Relaxed point defects in Lu3CuSiS7 (P63)

Each is one defect in a periodic cell, named by the atoms that it adds and removes. Nearby atoms may have rearranged, and its site needn't be the most stable one. Unless it was free, the lattice is the bulk crystal's, which may come from another functional.

One S vacancy (Cu4Lu12S27Si4, charge +2), relaxed in r2SCAN:
47
Lattice="9.6406 0 0 4.8203 8.349 0 0 0 11.5479" pbc="T T T"
S 7.647 0.828 0.242
S 1.757 1.342 0.343
S 5.134 6.128 0.39
Cu 4.833 8.302 0.485
S 9.92 7.525 1.432
S 11.238 4.43 1.509
S 4.772 2.814 1.623
Si 10.62 6.029 2.721
Lu 6.737 1.254 2.778
Lu 2.389 1.81 2.944
Lu 5.023 5.322 3.007
S 9.309 2.184 3.095
S 6.784 7.353 3.12
Cu 14.437 8.348 3.211
S 12.494 7.046 3.384
S 6.602 3.555 4.341
S 4.584 0.818 4.369
S 3.213 3.898 4.456
S 9.662 5.579 4.523
Si 4.827 2.749 5.249
Lu 9.22 2.967 5.744
Lu 7.586 7.166 5.741
S 1.749 1.29 6.01
S 5.034 6.163 6.005
Lu 11.978 6.546 6.037
S 7.598 0.898 6.119
Cu 14.429 8.348 6.153
S 11.108 4.36 7.335
S 7.795 4.777 7.266
S 4.837 2.76 7.368
S 9.783 7.491 7.364
Si 9.548 5.538 8.205
Lu 2.427 1.85 8.578
Lu 5.269 5.313 8.585
Lu 6.855 1.201 8.691
S 12.68 7.01 8.861
S 6.827 7.478 8.936
S 9.412 2.143 8.961
Cu 4.806 8.305 9.111
S 3.295 3.967 10.114
S 4.568 0.881 10.169
S 6.648 3.575 10.278
S 9.558 5.522 10.348
Si 4.818 2.81 11.052
Lu 12.095 6.443 11.349
Lu 9.291 2.894 11.469
Lu 7.599 7.327 11.471

One S vacancy (Cu4Lu12S27Si4, charge -2), loosely relaxed in r2SCAN:
47
Lattice="9.6406 0 0 4.8203 8.349 0 0 0 11.5479" pbc="T T T"
S 7.54 0.789 0.074
S 1.809 1.327 0.135
Lu 7.491 7.154 0.068
S 4.976 6.395 0.531
Cu 9.567 0.416 1.092
S 11.128 4.287 1.513
S 9.89 7.416 1.462
S 4.797 2.825 1.593
S 7.818 4.753 1.553
Si 9.623 5.51 2.384
Lu 6.886 1.126 2.643
Lu 2.286 1.825 2.769
Lu 5.176 5.419 3.014
S 6.736 7.556 3.211
S 12.745 7.168 3.342
Cu 9.528 0.73 3.519
S 4.608 0.777 4.298
S 6.676 3.41 4.325
S 3.282 3.855 4.384
S 9.674 5.468 4.485
Si 4.865 2.678 5.213
Lu 7.655 7.163 5.691
Lu 9.357 2.796 5.781
Lu 12.048 6.572 5.814
S 5.091 6.128 5.97
Cu 4.879 8.345 5.996
S 7.65 0.84 6.28
S 1.908 1.193 6.323
S 7.847 4.765 7.221
S 4.859 2.727 7.347
S 11.188 4.376 7.253
S 9.848 7.475 7.28
Si 9.619 5.532 8.115
Lu 5.276 5.316 8.506
Lu 6.884 1.147 8.787
Lu 2.419 1.797 8.814
S 9.405 2.151 8.941
S 12.718 6.975 8.927
Cu 4.834 8.301 9.048
S 6.831 7.392 9.05
S 3.353 4.033 10.125
S 4.59 0.874 10.189
S 6.628 3.601 10.188
S 9.617 5.535 10.241
Si 4.837 2.813 11.043
Lu 9.197 2.942 11.495
Lu 12.046 6.447 11.465

One S vacancy (Cu4Lu12S27Si4, charge +1, atomic moments summing to 0.4 μB), relaxed in r2SCAN:
47
Lattice="9.6406 0 0 4.8203 8.349 0 0 0 11.5479" pbc="T T T"
Lu 9.268 2.965 0.02
Lu 7.584 7.198 0.01
S 7.637 0.842 0.232
S 1.768 1.309 0.34
S 5.068 6.132 0.385
Cu 4.819 8.315 0.476
S 9.913 7.546 1.438
S 11.247 4.414 1.492
S 4.778 2.816 1.607
Si 10.573 6.003 2.688
Lu 6.768 1.284 2.754
Lu 2.404 1.79 2.904
Lu 5.053 5.305 2.961
S 9.346 2.172 3.13
S 6.794 7.361 3.125
Cu 14.444 8.336 3.231
S 12.488 7.043 3.341
S 6.607 3.557 4.347
S 4.597 0.824 4.355
S 3.225 3.896 4.429
S 9.646 5.569 4.512
Si 4.833 2.753 5.243
Lu 7.588 7.165 5.73
Lu 9.228 2.964 5.751
S 1.763 1.282 6.047
S 5.028 6.166 6.009
Lu 11.978 6.552 5.998
S 7.608 0.898 6.133
Cu 9.617 0.001 6.177
S 11.118 4.367 7.313
S 7.803 4.787 7.259
S 9.786 7.498 7.337
S 4.831 2.759 7.366
Si 9.563 5.55 8.19
Lu 2.416 1.831 8.616
Lu 5.266 5.318 8.585
Lu 6.869 1.221 8.711
S 12.676 7.021 8.867
S 9.412 2.163 8.998
S 6.822 7.464 8.977
Cu 4.806 8.318 9.122
S 3.286 3.968 10.107
S 4.573 0.876 10.166
S 6.637 3.587 10.251
S 9.562 5.53 10.326
Si 4.818 2.811 11.032
Lu 12.063 6.459 11.355

One S vacancy (Cu4Lu12S27Si4, charge -1, atomic moments summing to 0.5 μB), loosely relaxed in r2SCAN:
47
Lattice="9.6406 0 0 4.8203 8.349 0 0 0 11.5479" pbc="T T T"
Lu 7.56 7.188 0.027
S 7.559 0.818 0.176
S 1.787 1.32 0.265
S 5.037 6.261 0.415
Cu 9.6 0.143 0.781
S 7.819 4.785 1.541
S 9.883 7.443 1.49
S 4.786 2.817 1.6
S 11.12 4.292 1.553
Si 9.615 5.527 2.396
Lu 6.804 1.124 2.724
Lu 2.327 1.865 2.895
Lu 5.219 5.423 2.963
S 12.757 7.14 3.27
S 6.71 7.578 3.251
Cu 9.519 0.596 3.386
S 4.592 0.816 4.341
S 6.691 3.445 4.34
S 3.325 3.931 4.397
S 9.649 5.505 4.499
Si 4.879 2.729 5.234
Lu 9.29 2.878 5.727
Lu 12.061 6.517 5.769
Lu 7.635 7.172 5.752
S 5.089 6.138 6.038
S 7.65 0.833 6.17
S 1.842 1.261 6.161
Cu 4.861 8.335 6.163
S 11.186 4.367 7.253
S 7.856 4.777 7.256
S 9.883 7.471 7.275
S 4.859 2.744 7.359
Si 9.64 5.536 8.136
Lu 5.26 5.336 8.589
Lu 6.876 1.139 8.728
Lu 2.42 1.824 8.701
S 9.406 2.156 8.946
S 12.713 6.995 8.976
S 6.848 7.441 8.991
Cu 4.834 8.316 9.117
S 3.314 3.991 10.138
S 4.575 0.863 10.167
S 6.625 3.559 10.188
S 9.636 5.538 10.262
Si 4.824 2.795 11.045
Lu 9.209 2.945 11.517
Lu 12.057 6.45 11.525

One Lu vacancy (Cu4Lu11S28Si4, charge -3), relaxed in r2SCAN:
47
Lattice="9.6406 0 0 4.8203 8.349 0 0 0 11.5479" pbc="T T T"
Lu 11.99 6.505 0.016
Lu 7.599 7.056 0.031
S 7.563 0.782 0.22
S 1.896 1.161 0.328
S 5.021 6.188 0.322
Cu 9.628 0.083 0.43
S 9.839 7.418 1.515
S 4.828 2.791 1.566
S 11.241 4.401 1.554
S 7.79 4.753 1.552
Si 9.607 5.46 2.353
Lu 6.933 1.242 2.739
Lu 2.385 1.892 2.77
Lu 5.29 5.363 2.845
S 12.689 7.103 3.239
S 6.84 7.487 3.245
Cu 0.017 0.013 3.42
S 9.436 2.19 3.352
S 4.626 0.885 4.297
S 6.64 3.546 4.423
S 3.309 3.971 4.358
S 9.635 5.548 4.5
Si 4.837 2.781 5.242
Lu 12.032 6.543 5.756
Lu 7.622 7.151 5.767
Lu 9.28 2.937 5.941
S 7.622 0.851 6.135
S 5.054 6.168 6.108
S 1.855 1.27 6.165
Cu 0.03 0.011 6.268
S 9.871 7.529 7.225
S 11.199 4.446 7.284
S 7.855 4.844 7.316
S 4.815 2.77 7.362
Si 9.648 5.631 8.181
Lu 6.905 1.202 8.75
Lu 5.177 5.339 8.686
Lu 2.341 1.826 8.758
S 9.376 2.187 8.81
S 12.684 7.032 8.97
S 6.809 7.444 8.994
Cu 9.626 0.015 9.069
S 4.588 0.882 10.127
S 6.589 3.583 10.152
S 3.229 3.961 10.163
S 9.657 5.66 10.254
Si 4.823 2.812 10.987

One Lu vacancy (Cu4Lu11S28Si4, charge -2, atomic moments summing to 0.8 μB), relaxed in r2SCAN:
47
Lattice="9.6406 0 0 4.8203 8.349 0 0 0 11.5479" pbc="T T T"
S 7.549 0.823 0.225
S 1.867 1.104 0.35
S 5.049 6.256 0.332
Cu 9.552 0.115 0.461
S 7.803 4.773 1.546
S 9.885 7.425 1.503
S 4.812 2.804 1.576
S 11.255 4.382 1.563
Si 9.626 5.46 2.359
Lu 6.917 1.235 2.806
Lu 2.382 1.892 2.835
Lu 5.3 5.375 2.894
S 12.703 7.095 3.231
S 6.847 7.497 3.249
S 9.423 2.19 3.331
Cu 0.02 0.017 3.461
S 4.618 0.883 4.313
S 6.645 3.544 4.43
S 3.311 3.976 4.372
S 9.644 5.55 4.5
Si 4.838 2.783 5.251
Lu 12.033 6.531 5.751
Lu 7.629 7.157 5.776
Lu 9.27 2.938 5.929
S 7.616 0.844 6.108
S 1.846 1.281 6.132
S 5.063 6.166 6.088
Cu 0.026 0.01 6.252
S 9.884 7.526 7.234
S 11.203 4.432 7.285
S 7.855 4.843 7.316
S 4.811 2.774 7.371
Si 9.653 5.621 8.171
Lu 6.877 1.195 8.71
Lu 2.327 1.858 8.712
Lu 5.202 5.337 8.655
S 9.356 2.175 8.8
Cu 9.629 0.007 9.026
S 12.688 7.029 8.977
S 6.817 7.458 8.971
S 4.552 0.891 10.136
S 6.587 3.574 10.162
S 3.232 3.983 10.183
S 9.664 5.619 10.247
Si 4.818 2.818 11
Lu 11.963 6.427 11.528
Lu 7.678 7.037 11.534

One Si vacancy (Cu4Lu12S28Si3, charge -4), relaxed in r2SCAN:
47
Lattice="9.6406 0 0 4.8203 8.349 0 0 0 11.5479" pbc="T T T"
Lu 9.289 3.145 0.249
Lu 11.888 6.49 0.248
S 7.681 0.967 0.266
S 1.853 1.212 0.25
S 4.951 6.167 0.266
Lu 7.716 7.045 0.276
Cu 0.016 0.013 0.444
S 4.817 2.779 1.531
S 11.3 4.297 1.478
S 7.704 4.746 1.518
S 9.902 7.656 1.483
Lu 6.723 1.077 2.708
Lu 2.389 2.001 2.693
Lu 5.351 5.283 2.707
S 6.838 7.477 3.14
S 9.386 2.163 3.157
S 12.678 7.031 3.179
Cu 4.814 8.328 3.318
S 4.539 0.868 4.332
S 3.315 3.978 4.341
S 6.623 3.493 4.37
S 9.631 5.555 4.573
Si 4.821 2.772 5.236
Lu 9.286 3.124 5.678
Lu 11.878 6.493 5.663
Lu 7.698 7.049 5.667
S 7.637 0.899 6.134
S 5.021 6.174 6.137
S 1.802 1.273 6.157
Cu 9.646 0.014 6.274
S 4.814 2.771 7.346
S 11.19 4.398 7.322
S 7.827 4.79 7.349
S 9.85 7.514 7.314
Si 9.629 5.575 8.176
Lu 6.919 1.197 8.693
Lu 2.403 1.761 8.711
Lu 5.177 5.402 8.7
S 9.436 2.185 9.085
S 12.634 7.064 9.112
S 6.831 7.432 9.094
Cu 4.81 8.33 9.191
S 4.639 0.865 10.081
S 6.601 3.569 10.115
S 3.283 3.916 10.078
S 9.636 5.569 10.304
Si 4.834 2.778 10.962

One Si vacancy (Cu4Lu12S28Si3, charge -3, atomic moments summing to 0.7 μB), relaxed in r2SCAN:
47
Lattice="9.6406 0 0 4.8203 8.349 0 0 0 11.5479" pbc="T T T"
Lu 9.33 3.099 0.196
Lu 11.901 6.484 0.219
Lu 7.743 7.114 0.198
S 7.679 0.911 0.296
S 1.818 1.223 0.264
S 4.985 6.128 0.294
Cu 4.837 8.308 0.442
S 11.255 4.303 1.486
S 7.709 4.787 1.463
S 9.902 7.65 1.479
S 4.832 2.801 1.555
Lu 2.387 1.995 2.729
Lu 6.742 1.086 2.766
Lu 5.279 5.325 2.794
S 9.367 2.168 3.136
S 6.84 7.476 3.129
S 12.685 7.03 3.182
Cu 4.823 8.336 3.32
S 4.538 0.869 4.341
S 6.616 3.508 4.37
S 3.299 3.974 4.362
S 9.625 5.56 4.559
Si 4.819 2.775 5.245
Lu 9.284 3.134 5.676
Lu 11.878 6.483 5.674
Lu 7.704 7.053 5.668
S 7.634 0.901 6.113
S 1.796 1.279 6.137
S 5.029 6.174 6.117
Cu 9.643 0.014 6.263
S 11.19 4.392 7.324
S 9.857 7.515 7.319
S 4.823 2.773 7.358
S 7.828 4.791 7.351
Si 9.632 5.574 8.177
Lu 6.908 1.181 8.674
Lu 2.404 1.778 8.682
Lu 5.188 5.391 8.677
S 9.427 2.174 9.079
S 12.649 7.055 9.107
S 6.835 7.437 9.081
Cu 4.817 8.325 9.186
S 4.623 0.869 10.099
S 6.613 3.558 10.148
S 3.283 3.922 10.092
S 9.643 5.563 10.302
Si 4.828 2.785 10.982

One interstitial S atom (Cu4Lu12S29Si4, charge -2), loosely relaxed in r2SCAN:
49
Lattice="9.6406 0 0 4.8203 8.349 0 0 0 11.5479" pbc="T T T"
Lu 7.769 7.405 0.049
Lu 12.206 6.316 0.128
S 7.527 0.78 0.284
Cu 14.385 8.325 0.26
S 5.254 6.219 0.354
S 3.649 1.28 1.312
S 8.028 4.921 1.523
S 11.318 4.145 1.598
S 10.116 7.307 1.562
S 5.593 3.254 1.661
Si 9.846 5.414 2.428
Lu 6.675 1.135 2.826
Lu 5.314 5.426 3.019
S 9.238 2.134 3.221
S 12.757 6.963 3.193
Lu 2.24 1.889 3.329
S 6.871 7.51 3.345
Cu 4.821 8.34 3.309
S 4.577 0.874 4.51
S 3.355 3.997 4.481
S 6.67 3.55 4.551
S 9.701 5.492 4.555
Si 4.869 2.792 5.359
Lu 12.085 6.425 5.755
Lu 9.115 2.949 5.882
Lu 7.597 7.232 5.945
S 7.559 0.758 6.021
S 1.717 1.353 6.095
S 5.084 6.16 6.153
Cu 14.433 8.34 6.241
S 11.21 4.364 7.345
S 7.853 4.864 7.345
S 9.954 7.445 7.277
S 4.796 2.794 7.455
Si 9.674 5.553 8.211
Lu 6.767 1.058 8.615
S 9.158 2.191 8.619
Lu 2.304 1.932 8.741
Lu 5.268 5.341 8.796
S 6.863 7.502 8.826
Cu 9.641 0.04 9.053
S 12.734 6.985 9.086
S 4.544 0.806 10.052
S 6.518 3.379 10.153
S 3.357 3.943 10.31
S 9.661 5.558 10.312
S 1.326 1.465 11.143
Lu 8.935 2.998 11.336
Si 4.706 2.584 11.355

One interstitial S atom (Cu4Lu12S29Si4, charge -1, atomic moments summing to 0.7 μB), relaxed in r2SCAN:
49
Lattice="9.6406 0 0 4.8203 8.349 0 0 0 11.5479" pbc="T T T"
Lu 7.74 7.361 0.008
Lu 12.145 6.372 0.113
S 5.216 6.161 0.322
Cu 14.409 8.28 0.289
S 7.596 0.802 0.354
S 3.19 1.429 1.131
S 11.181 4.227 1.545
S 7.922 4.934 1.548
S 10.033 7.433 1.557
S 5.477 3.014 1.695
Si 9.749 5.523 2.417
Lu 5.362 5.372 2.935
Lu 6.858 1.097 2.953
S 12.756 6.939 3.193
S 9.319 2.127 3.269
S 6.873 7.482 3.349
Lu 2.267 1.857 3.437
Cu 4.831 8.302 3.361
S 4.61 0.866 4.48
S 6.695 3.549 4.527
S 3.381 4.009 4.462
S 9.687 5.529 4.545
Si 4.894 2.788 5.337
Lu 12.095 6.428 5.764
Lu 9.155 2.96 5.897
Lu 7.617 7.173 5.921
S 7.588 0.773 6.013
S 1.754 1.321 6.124
S 5.088 6.153 6.168
Cu 4.811 8.332 6.249
S 11.221 4.373 7.334
S 9.957 7.454 7.281
S 4.823 2.784 7.439
S 7.866 4.84 7.358
Si 9.68 5.559 8.209
Lu 6.796 1.091 8.606
Lu 2.379 1.923 8.694
S 9.22 2.197 8.687
Lu 5.271 5.345 8.781
S 6.887 7.482 8.842
Cu 0.03 0.039 9.073
S 12.735 7.015 9.079
S 4.602 0.796 10.102
S 6.544 3.406 10.168
S 3.346 3.948 10.276
S 9.669 5.572 10.315
S 1.333 1.404 11.082
Si 4.73 2.618 11.279
Lu 8.964 3.049 11.41

One interstitial Lu atom (Cu4Lu13S28Si4, charge +3), relaxed in r2SCAN:
49
Lattice="9.6406 0 0 4.8203 8.349 0 0 0 11.5479" pbc="T T T"
S 7.716 0.928 0.287
S 1.774 1.281 0.398
S 5.131 6.165 0.43
S 9.907 7.469 1.469
S 4.749 2.888 1.607
S 11.187 4.346 1.573
S 7.859 4.815 1.556
Lu 0.063 0.015 1.869
Si 9.647 5.56 2.438
Lu 6.517 1.236 2.645
Lu 2.559 1.876 3.015
Lu 5.38 5.259 3.085
S 12.703 7.053 3.237
S 6.876 7.501 3.244
S 9.518 2.206 3.281
Cu 8.558 0.527 4.312
S 4.667 0.783 4.445
S 6.736 3.383 4.42
S 3.387 3.945 4.451
S 9.704 5.575 4.542
Si 4.918 2.727 5.316
Lu 12.084 6.511 5.804
Lu 7.743 7.179 5.808
Lu 9.367 3.02 5.892
S 5.154 6.11 5.981
S 1.914 1.349 6.053
Cu 5.067 8.281 6.249
S 7.813 0.834 6.332
S 11.29 4.433 7.311
S 7.908 4.827 7.298
S 9.97 7.529 7.318
S 4.93 2.75 7.422
Si 9.703 5.591 8.134
Cu 0.095 0.112 8.646
Lu 2.511 1.884 8.605
Lu 5.291 5.324 8.551
Lu 6.883 1.212 8.791
S 9.471 2.27 8.942
S 6.876 7.49 8.903
S 12.772 7.052 9.029
S 3.304 3.998 10.142
S 4.598 0.877 10.217
S 6.643 3.59 10.216
S 9.635 5.584 10.259
Cu 14.022 7.899 10.809
Si 4.83 2.827 11.031
Lu 9.3 3.108 11.477
Lu 11.922 6.297 11.506
Lu 7.677 7.169 11.48

One interstitial Lu atom (Cu4Lu13S28Si4, charge +2, atomic moments summing to 0.5 μB), loosely relaxed in r2SCAN:
49
Lattice="9.6406 0 0 4.8203 8.349 0 0 0 11.5479" pbc="T T T"
S 7.707 0.935 0.265
S 1.778 1.278 0.403
S 5.121 6.157 0.444
S 7.867 4.805 1.542
S 9.914 7.468 1.467
S 4.747 2.887 1.609
S 11.198 4.345 1.575
Lu 4.868 8.342 1.876
Si 9.651 5.554 2.422
Lu 6.538 1.265 2.638
Lu 2.572 1.846 3.007
Lu 5.345 5.218 3.071
S 6.869 7.48 3.243
S 9.517 2.198 3.28
S 12.713 7.048 3.264
Cu 8.53 0.535 4.328
S 4.666 0.784 4.44
S 6.76 3.405 4.448
S 3.378 3.933 4.453
S 9.705 5.575 4.531
Si 4.929 2.727 5.3
Lu 12.077 6.516 5.796
Lu 7.738 7.17 5.778
Lu 9.356 3.03 5.88
S 5.144 6.107 6.002
S 1.911 1.337 6.059
Cu 5.059 8.279 6.253
S 7.816 0.845 6.352
S 11.288 4.432 7.305
S 7.91 4.832 7.298
S 9.967 7.528 7.307
S 4.924 2.755 7.418
Si 9.705 5.595 8.133
Lu 5.279 5.324 8.544
Cu 0.1 0.112 8.644
Lu 2.523 1.88 8.597
Lu 6.883 1.249 8.798
S 6.884 7.49 8.925
S 9.484 2.276 8.953
S 12.765 7.068 9.032
S 3.297 4.004 10.126
S 4.601 0.884 10.214
S 6.644 3.61 10.222
S 9.636 5.576 10.261
Cu 14.048 7.906 10.811
Si 4.825 2.841 11.026
Lu 9.316 3.084 11.488
Lu 11.917 6.316 11.502
Lu 7.679 7.168 11.491

One interstitial Si atom (Cu4Lu12S28Si5, charge +4), relaxed in r2SCAN:
49
Lattice="9.6406 0 0 4.8203 8.349 0 0 0 11.5479" pbc="T T T"
Lu 11.97 6.44 0.122
S 7.43 0.977 0.183
S 1.772 1.142 0.426
S 5.141 6.451 0.635
S 11.087 4.293 1.546
S 9.813 7.475 1.513
S 4.798 2.838 1.645
S 7.777 4.841 1.556
Si 0.568 0.006 1.815
Si 9.587 5.541 2.432
Lu 6.711 1.103 2.766
S 9.394 1.811 2.905
Lu 2.583 1.991 3.046
Lu 5.327 5.23 3.093
S 12.56 6.921 3.103
S 6.836 7.574 3.233
Cu 14.226 8.042 3.993
S 4.638 0.794 4.442
S 6.773 3.397 4.418
S 3.419 3.967 4.5
S 9.587 5.512 4.541
Si 4.965 2.714 5.32
Lu 12.005 6.529 5.69
Lu 9.238 2.991 5.944
S 5.144 6.196 5.939
S 1.821 1.408 5.981
Lu 7.724 7.259 5.964
S 7.716 0.818 6.158
Cu 0.12 0.021 6.35
S 11.302 4.459 7.282
S 10.022 7.53 7.339
S 4.937 2.787 7.42
S 7.91 4.845 7.352
Si 9.735 5.594 8.158
Lu 2.487 2.024 8.524
Lu 5.226 5.359 8.509
Lu 6.866 1.181 8.767
S 6.92 7.52 8.775
Cu 0.13 0.107 8.861
S 9.439 2.278 8.922
S 12.861 7.115 9.198
S 4.496 0.949 10.16
S 6.585 3.704 10.227
S 3.281 4.06 10.232
S 9.738 5.562 10.277
Si 4.806 2.86 11.064
Cu 9.314 0.051 11.204
Lu 7.799 7.101 11.316
Lu 9.094 3.119 11.498

One interstitial Si atom (Cu4Lu12S28Si5, charge +3, atomic moments summing to 0.7 μB), loosely relaxed in r2SCAN:
49
Lattice="9.6406 0 0 4.8203 8.349 0 0 0 11.5479" pbc="T T T"
Lu 9.142 3.095 0.05
Lu 11.954 6.443 0.082
S 7.525 0.948 0.324
S 5.174 6.297 0.441
S 1.768 1.154 0.476
S 9.863 7.509 1.527
S 11.143 4.358 1.561
S 7.803 4.887 1.565
Si 5.329 8.154 1.599
S 4.8 2.822 1.678
Si 9.615 5.585 2.442
Lu 6.783 1.179 2.891
Lu 2.466 1.942 3.068
Lu 5.246 5.264 3.099
S 9.397 2.23 3.206
S 12.636 6.974 3.197
S 6.801 7.532 3.235
Cu 9.436 0.062 3.72
S 4.609 0.814 4.447
S 6.677 3.477 4.466
S 3.329 3.963 4.502
S 9.616 5.599 4.55
Si 4.88 2.738 5.329
Lu 9.27 3.024 5.779
Lu 12.048 6.527 5.752
Lu 7.706 7.206 5.943
S 1.817 1.349 6.037
S 5.132 6.157 5.999
S 7.691 0.868 6.161
Cu 4.887 8.345 6.191
S 11.275 4.41 7.284
S 7.909 4.786 7.347
S 9.995 7.5 7.344
S 4.9 2.771 7.436
Si 9.718 5.556 8.154
Lu 5.262 5.322 8.549
Lu 2.491 1.978 8.562
Cu 0.122 0.04 8.697
Lu 6.889 1.205 8.74
S 6.937 7.488 8.814
S 9.476 2.201 9.057
S 12.811 7.084 9.121
S 4.548 0.916 10.186
S 6.625 3.622 10.236
S 3.31 4.021 10.241
S 9.734 5.526 10.279
Cu 14.079 8.317 10.984
Si 4.838 2.828 11.105
Lu 7.855 7.119 11.346

S in place of one Lu atom (Cu4Lu11S29Si4, charge +1), loosely relaxed in r2SCAN:
48
Lattice="9.6406 0 0 4.8203 8.349 0 0 0 11.5479" pbc="T T T"
S 7.538 0.897 0.329
S 2.072 1.073 0.279
S 5.039 6.349 0.352
Cu 9.686 0.202 0.496
S 9.974 7.483 1.426
S 11.279 4.372 1.541
S 4.854 2.838 1.591
S 7.84 4.825 1.56
Si 9.685 5.525 2.324
Lu 2.445 1.903 2.818
Lu 5.237 5.443 2.932
Lu 6.86 1.248 3.038
S 9.418 2.206 3.148
S 12.693 7.133 3.255
S 6.853 7.531 3.256
Cu 9.669 0.054 3.451
S 4.54 0.903 4.377
S 6.593 3.607 4.437
S 3.243 3.994 4.381
S 9.656 5.63 4.46
Si 4.781 2.827 5.251
Lu 9.282 3.11 5.62
Lu 12.016 6.496 5.752
Lu 7.572 7.2 5.806
S 7.621 0.978 6.041
S 5.037 6.198 6.042
Cu 9.591 0.038 6.303
S 1.73 1.328 6.253
S 9.875 7.524 7.227
S 11.14 4.358 7.289
S 7.857 4.783 7.28
S 4.756 2.799 7.367
Si 9.635 5.595 8.144
Lu 6.7 1.188 8.515
Lu 5.194 5.319 8.562
Lu 2.475 1.801 8.765
S 12.645 7.077 8.943
S 6.842 7.435 8.932
Cu 4.818 8.284 9.069
S 9.371 2.102 9.37
S 6.584 3.591 10.106
S 4.627 0.883 10.16
S 3.271 3.989 10.16
S 9.672 5.542 10.222
Si 4.849 2.842 11.021
S 9.077 2.238 11.434
Lu 11.993 6.29 11.456
Lu 7.732 6.934 11.478

S in place of one Lu atom (Cu4Lu11S29Si4, charge -1), loosely relaxed in r2SCAN:
48
Lattice="9.6406 0 0 4.8203 8.349 0 0 0 11.5479" pbc="T T T"
S 1.947 1.135 0.316
S 9.118 2.21 0.315
S 5.037 6.261 0.306
Cu 9.64 0.112 0.447
S 7.536 0.902 0.445
S 7.808 4.779 1.541
S 9.916 7.427 1.451
S 4.829 2.806 1.586
S 11.236 4.339 1.567
Si 9.638 5.483 2.349
Lu 2.407 1.884 2.898
Lu 5.261 5.376 2.874
Lu 6.965 1.266 3.108
S 12.719 7.083 3.192
S 6.861 7.481 3.216
Cu 0.041 0.003 3.462
S 9.472 2.193 3.466
S 4.589 0.909 4.344
S 3.279 3.999 4.369
S 6.611 3.618 4.481
S 9.64 5.579 4.482
Si 4.802 2.825 5.261
Lu 12.021 6.499 5.703
Lu 7.609 7.156 5.767
S 7.576 0.843 5.972
Lu 9.289 2.967 5.969
S 1.849 1.274 6.106
S 5.032 6.186 6.095
Cu 9.642 0.029 6.219
S 9.88 7.531 7.215
S 11.22 4.451 7.289
S 7.845 4.873 7.309
S 4.764 2.796 7.372
Si 9.653 5.627 8.157
Lu 6.794 1.198 8.535
S 9.299 2.157 8.626
Lu 2.319 1.846 8.669
Lu 5.162 5.355 8.657
Cu 9.605 0.014 8.96
S 12.639 7.091 9.033
S 6.798 7.469 8.965
S 4.576 0.879 10.137
S 6.575 3.558 10.119
S 3.224 3.963 10.17
S 9.659 5.575 10.234
Si 4.823 2.812 11.005
Lu 11.971 6.299 11.512
Lu 7.693 6.983 11.492

S in place of one Lu atom (Cu4Lu11S29Si4, charge -3), loosely relaxed in r2SCAN:
48
Lattice="9.6406 0 0 4.8203 8.349 0 0 0 11.5479" pbc="T T T"
Lu 7.697 7.181 0.041
S 1.968 1.258 0.291
S 5.048 6.188 0.332
Cu 0.145 0.054 0.579
S 8.173 1.668 0.91
S 10.061 7.515 1.452
S 4.856 2.821 1.591
S 11.282 4.428 1.589
S 7.866 4.936 1.57
Si 9.698 5.595 2.357
Lu 2.412 1.972 2.753
Lu 5.313 5.428 2.852
Lu 6.965 1.202 3.135
S 6.895 7.579 3.19
S 12.795 7.101 3.304
Cu 0.076 0.096 3.429
S 9.519 2.293 3.475
S 4.548 0.941 4.35
S 3.303 4.033 4.369
S 6.633 3.604 4.46
S 9.692 5.67 4.497
Si 4.81 2.852 5.255
Lu 7.651 7.247 5.714
Lu 12.104 6.507 5.813
S 7.601 0.865 5.976
Lu 9.275 2.993 5.981
S 5.143 6.214 6.053
S 1.856 1.304 6.214
Cu 9.666 0.052 6.261
S 9.865 7.577 7.229
S 11.165 4.442 7.282
S 7.845 4.941 7.285
S 4.785 2.828 7.363
Si 9.646 5.668 8.166
Lu 6.772 1.218 8.549
Lu 5.263 5.357 8.639
S 9.281 2.217 8.652
S 12.69 6.905 8.679
Lu 2.246 1.833 8.806
Cu 9.516 0.034 9.088
S 6.745 7.502 9.059
S 4.55 0.904 10.1
S 6.599 3.546 10.139
S 3.267 3.969 10.129
S 9.621 5.625 10.235
S 7.697 0.405 10.894
Si 4.84 2.805 11.013
Lu 12.016 6.243 11.371

S in place of one Lu atom (Cu4Lu11S29Si4, charge -2, atomic moments summing to 0.8 μB), relaxed in r2SCAN:
48
Lattice="9.6406 0 0 4.8203 8.349 0 0 0 11.5479" pbc="T T T"
Lu 7.715 7.127 0.018
S 5.06 6.244 0.278
Cu 9.617 0.124 0.432
S 1.92 1.177 0.371
S 8.171 1.812 0.872
S 10.011 7.47 1.476
S 4.862 2.811 1.588
S 11.249 4.374 1.61
S 7.831 4.9 1.581
Si 9.669 5.552 2.376
Lu 2.437 1.933 2.829
Lu 5.329 5.419 2.857
Lu 7.003 1.241 3.179
S 12.792 7.111 3.227
S 6.898 7.543 3.231
Cu 0.084 0.071 3.448
S 9.529 2.266 3.48
S 4.584 0.937 4.364
S 3.318 4.035 4.368
S 6.644 3.622 4.485
S 9.681 5.63 4.514
Si 4.823 2.851 5.268
Lu 12.095 6.495 5.778
Lu 7.645 7.207 5.764
S 7.611 0.854 5.977
Lu 9.292 2.988 5.994
S 5.118 6.201 6.068
Cu 0.033 0.043 6.221
S 1.862 1.301 6.172
S 9.89 7.551 7.228
S 11.194 4.435 7.297
S 7.855 4.903 7.315
S 4.787 2.812 7.375
Si 9.658 5.648 8.173
Lu 6.788 1.196 8.553
Lu 2.273 1.836 8.75
S 9.294 2.18 8.704
Lu 5.232 5.345 8.655
S 12.684 6.938 8.785
Cu 9.571 0.002 8.947
S 6.789 7.484 9.011
S 4.531 0.892 10.11
S 6.582 3.543 10.137
S 3.236 3.948 10.156
S 9.629 5.599 10.245
S 7.551 0.447 11.038
Si 4.825 2.8 11.012
Lu 11.977 6.202 11.446
